Computed properties of Hg5CrNi2O8 (P4/mmm)

This crystal was modelled from Mg5CuNi2O8 (P4/mmm; itself a constructed crystal) by replacing Cu by Cr, then replacing Mg by Hg.

How was it computed?
The geometry is from r2SCAN (our DFT code, 500 eV cutoff) under symmetry constraints. Single-point runs followed with the hybrid HSE06 (our DFT code).

Computing times, on virtual CPUs of a shared AMD EPYC server
Method | k-points | One run
r2SCAN (our DFT code) | 7×7×4 | 3.1 min on 1 CPU
r2SCAN (VASP) | 7×7×4 | not given
MS-B86bl (VASP) | 7×7×4 | not given
r2SCAN (our DFT code, second run) | 7×7×4 | 96 s on 1 CPU
HSE06 (our DFT code) | 7×7×4 | 61 s on 16 CPUs
HSEsol (our DFT code) | 4×4×2 | 77 s on 4 CPUs
PBEsol+DMFT (w2dynamics) | 8×8×4 | not given
One run is the wall time to compute the 16-atom cell from scratch, at fixed geometry with those k-points, plus any analysis of its bands, orbitals and charges, which differs between methods. DMFT's k-points and times are for primitive cells, which can have fewer atoms, and one run covers its bands and all the iterations of its loop.

An atom moved by 1.1 Å as the cell relaxed, so its bonds may not be those that it was built with. The cell's proportions changed by 34% as it relaxed. A machine-learned potential finds that this structure, once disturbed, distorts and gains at least 76 meV per atom. r2SCAN tends to overstate a metal's moments. HSE06 tends to make a metal's bands too wide and its moments too large, so a GGA is often nearer to measurement. The density of states is a broadened average over interpolated bands, and can be 20% or more from the value at the Fermi level itself. Bulk Hg5CrNi2O8 was computed with parallel spins. At its relaxed geometry under PBEsol, one antiparallel start ends within 15 meV per magnetic atom, so the true order is left open. That test may not hold for r2SCAN, which finds much larger moments. A review of the runs doubts the spin moment per atom, density of states and formation energy from LDA (CP2K), as the run may have ended in a false, metastable or unconverged electronic or spin state.

Where are the atoms?
The crystal is tetragonal (P4/mmm). Its primitive cell in extended XYZ format, in Å:
16
Lattice="4.393 0 0 0 4.393 0 0 0 10.8707" pbc="T T T"
O 0 2.196 5.435
O 2.196 0 5.435
O 0 2.196 0
O 2.196 0 0
O 0 0 1.925
O 0 0 8.945
O 2.196 2.196 3.432
O 2.196 2.196 7.439
Hg 2.196 2.196 0
Hg 0 2.196 2.908
Hg 0 2.196 7.963
Hg 2.196 0 2.908
Hg 2.196 0 7.963
Ni 0 0 5.435
Ni 2.196 2.196 5.435
Cr 0 0 0

What does the calculation predict?
Method | Formation energy (eV/atom) | Spin moment per atom (μB) | Volume per atom (Å³) | Density of states within 0.4 eV of E_F (states/eV per atom)
r2SCAN | −0.570 | 0.40 | 13.11 | 0.15
HSE06 | n/a | 0.41 | n/a | 0.10

It has no band gap in r2SCAN, and the states at the Fermi level are mainly Ni d and O p. It has none in HSE06 either. Local-orbital LDA in the program CP2K disagrees on the density of states within 0.4 eV of E_F, giving 0.97 states/eV per atom. PBEsol in our DFT code disagrees on the density of states within 0.4 eV of E_F, giving 0.46 states/eV per atom. Dynamical mean-field theory (PBEsol+DMFT in w2dynamics; U = 5.7 eV and J = 0.7 eV on Cr d; U = 8.9 eV and J = 0.93 eV on Ni d; a static U of 8 eV on O p) describes the paramagnet at 600 K. Such results depend on U and J, and some true Mott insulators stay metals. The paramagnet is a metal whose carriers scatter off the localised d electrons of Ni, so no mass enhancement is given. It has unscreened d moments of up to 2.9 μB. These are doubtful, since the loop parted the Ni sites' d counts by 0.4 electrons, which may be an artefact of its fixed density.

What is known of its stability?
At 0 K, PBEsol in our DFT code finds it unstable against strain.